Relaxed structures: Pm-3m ScPt(110) on P-3m1 La2O3(0001)

6 cells of ScPt(110) on 7 of La2O3(0001), with [001] along [1-100]; the film is strained by +3.5% and −1.4% in the plane and −1.3% along its normal. The learned potential PET-MAD placed the film on the substrate, for up to three pairs of terminations. DFT then relaxed up to 6 Å on each side of the interface, with the rest of the substrate held and the rest of the film rigid, and the same atoms of each slab alone.

The interface (42 La, 63 O, 30 Pt and 30 Sc atoms), relaxed in r2SCAN+rVV10:
165
Lattice="0 6.7967 0 -13.7343 -3.3984 0 0 0 40.96" pbc="T T F"
O -9.812 -1.136 6.505
O -5.888 -1.136 6.505
O -11.774 2.262 6.505
O -7.85 2.262 6.505
O -3.925 2.262 6.505
O -0.001 2.262 6.505
O -1.963 5.66 6.505
La -11.775 -2.271 7.133
La -9.813 1.127 7.133
La -5.889 1.127 7.133
La -1.965 1.127 7.133
La -7.851 4.525 7.133
La -3.927 4.525 7.133
La -0.003 4.525 7.133
O -13.732 -3.392 8.668
O -11.77 0.007 8.668
O -7.846 0.007 8.668
O -3.922 0.007 8.668
O -9.808 3.405 8.668
O -5.883 3.405 8.668
O -1.959 3.405 8.668
La -9.813 -1.135 10.162
La -5.889 -1.135 10.162
La -11.775 2.263 10.162
La -7.851 2.263 10.162
La -3.927 2.263 10.162
La -0.003 2.263 10.162
La -1.965 5.662 10.162
O -11.77 -2.265 10.836
O -13.732 1.134 10.836
O -9.808 1.134 10.836
O -5.884 1.134 10.836
O -1.96 1.134 10.836
O -7.846 4.532 10.836
O -3.922 4.532 10.836
O -9.81 -1.133 12.601
O -5.886 -1.133 12.601
O -11.772 2.266 12.601
O -7.848 2.266 12.601
O -3.924 2.266 12.601
O 0 2.266 12.601
O -1.962 5.664 12.601
La -11.772 -2.266 13.26
La -9.81 1.133 13.26
La -5.886 1.133 13.26
La -1.962 1.133 13.26
La -7.848 4.531 13.26
La -3.924 4.531 13.26
La 0 4.531 13.26
O -11.772 0 14.75
O -7.848 0 14.75
O -3.924 0 14.75
O 0 0 14.75
O -9.81 3.398 14.75
O -5.886 3.398 14.75
O -1.962 3.398 14.75
La -9.81 -1.133 16.241
La -5.886 -1.133 16.241
La -11.772 2.266 16.241
La -7.848 2.266 16.241
La -3.924 2.266 16.241
La 0 2.266 16.241
La -1.962 5.664 16.241
O -11.772 -2.266 16.899
O -9.81 1.133 16.899
O -5.886 1.133 16.899
O -1.962 1.133 16.899
O -7.848 4.531 16.899
O -3.924 4.531 16.899
O 0 4.531 16.899
O -7.767 2.219 18.616
O -11.772 2.271 18.612
O -2.043 5.617 18.618
O -5.862 -1.105 18.738
O -3.949 2.293 18.742
O -13.715 -1.102 18.855
O -9.831 -1.104 18.863
La -9.797 1.241 19.345
La -0.013 4.639 19.345
La -11.776 -2.353 19.371
La -1.947 1.047 19.371
La -5.868 1.139 19.375
La -7.863 4.445 19.371
La -3.944 4.539 19.378
O -0.238 6.627 20.644
O -9.566 3.218 20.651
O -3.656 0.045 20.969
O -6.158 3.457 20.968
O -7.757 0.057 21.086
O -11.771 0.515 21.054
O -2.044 3.453 21.087
O -11.768 -2.209 21.841
La -13.613 -0.888 22.125
La -9.925 -0.886 22.123
La -7.656 2.285 22.538
La -2.149 5.678 22.539
La -6.241 -1.153 22.561
La -3.555 2.24 22.569
La -11.766 2.407 22.558
O -5.441 1.011 23.205
O -1.255 1.008 23.19
O -9.686 1.221 23.21
O -8.55 4.409 23.19
O -4.361 4.403 23.203
O -0.118 4.621 23.209
Sc -0.548 0.95 25.118
Sc -9.255 4.352 25.117
Sc -5.06 0.934 25.233
Sc -9.6 0.975 25.204
Sc -4.745 4.333 25.23
Sc -0.204 4.372 25.203
Pt -11.771 -0.886 25.369
Pt -11.77 2.815 25.544
Pt -7.157 -0.729 25.574
Pt -7.194 2.634 25.627
Pt -2.649 2.669 25.575
Pt -2.613 6.032 25.625
Sc -11.769 0.936 27.542
Sc -11.769 -2.401 27.587
Pt -9.481 -0.767 27.597
Sc -7.232 0.942 27.64
Sc -2.639 0.956 27.624
Pt -0.324 2.631 27.599
Pt -9.502 2.673 27.645
Sc -2.572 4.341 27.64
Sc -7.164 4.356 27.624
Pt -0.302 6.072 27.642
Pt -4.89 -0.753 27.663
Pt -4.914 2.644 27.663
Pt -11.769 -0.745 29.857
Pt -7.191 -0.745 29.857
Sc -9.48 0.954 29.857
Sc -4.902 0.954 29.857
Sc -0.324 0.954 29.857
Pt -11.769 2.653 29.857
Pt -7.191 2.653 29.857
Pt -2.613 2.653 29.857
Sc -9.48 4.352 29.857
Sc -4.902 4.352 29.857
Sc -0.324 4.352 29.857
Pt -2.613 6.051 29.857
Sc -11.772 -2.443 32.117
Pt -9.489 -0.747 32.137
Pt -4.911 -0.747 32.137
Sc -11.772 0.956 32.117
Sc -7.194 0.956 32.117
Sc -2.615 0.956 32.117
Pt -9.489 2.652 32.137
Pt -4.911 2.652 32.137
Pt -0.333 2.652 32.137
Sc -7.194 4.354 32.117
Sc -2.615 4.354 32.117
Pt -0.333 6.05 32.137
Pt -11.781 -0.744 34.163
Pt -7.202 -0.744 34.163
Pt -11.781 2.654 34.163
Pt -7.202 2.654 34.163
Pt -2.624 2.654 34.163
Pt -2.624 6.052 34.163
Sc -9.486 0.957 34.44
Sc -4.908 0.957 34.44
Sc -0.33 0.957 34.44
Sc -9.486 4.356 34.44
Sc -4.908 4.356 34.44
Sc -0.33 4.356 34.44

The strained slab of Pm-3m ScPt(110) alone (30 Pt and 30 Sc atoms), relaxed in r2SCAN+rVV10:
60
Lattice="0 6.7967 0 -13.7343 -3.3984 0 0 0 22.4" pbc="T T F"
Sc -9.48 0.944 6.631
Sc -4.902 0.944 6.631
Sc -0.324 0.944 6.631
Sc -9.48 4.342 6.631
Sc -4.902 4.342 6.631
Sc -0.324 4.342 6.631
Pt -11.771 -0.756 6.895
Pt -7.193 -0.756 6.895
Pt -11.771 2.642 6.895
Pt -7.193 2.642 6.895
Pt -2.615 2.642 6.895
Pt -2.615 6.04 6.895
Sc -11.77 -2.455 8.945
Pt -9.481 -0.756 8.944
Pt -4.903 -0.756 8.944
Sc -11.77 0.943 8.945
Sc -7.192 0.943 8.945
Sc -2.614 0.943 8.945
Pt -9.481 2.642 8.944
Pt -4.903 2.642 8.944
Pt -0.325 2.642 8.944
Sc -7.192 4.341 8.945
Sc -2.614 4.341 8.945
Pt -0.325 6.041 8.944
Pt -11.77 -0.756 11.2
Pt -7.191 -0.756 11.2
Sc -9.48 0.943 11.2
Sc -4.902 0.943 11.2
Sc -0.324 0.943 11.2
Pt -11.77 2.642 11.2
Pt -7.191 2.642 11.2
Pt -2.613 2.642 11.2
Sc -9.48 4.341 11.2
Sc -4.902 4.342 11.2
Sc -0.324 4.341 11.2
Pt -2.613 6.041 11.2
Sc -11.772 -2.453 13.46
Pt -9.489 -0.757 13.481
Pt -4.911 -0.757 13.481
Sc -11.772 0.945 13.46
Sc -7.194 0.945 13.46
Sc -2.616 0.945 13.46
Pt -9.489 2.641 13.481
Pt -4.911 2.641 13.481
Pt -0.333 2.641 13.481
Sc -7.194 4.343 13.46
Sc -2.616 4.343 13.46
Pt -0.333 6.039 13.481
Pt -11.781 -0.755 15.506
Pt -7.203 -0.755 15.506
Pt -11.781 2.643 15.506
Pt -7.203 2.643 15.506
Pt -2.625 2.643 15.506
Pt -2.625 6.042 15.506
Sc -9.487 0.947 15.783
Sc -4.909 0.947 15.783
Sc -0.331 0.947 15.783
Sc -9.487 4.345 15.783
Sc -4.909 4.345 15.783
Sc -0.331 4.345 15.783
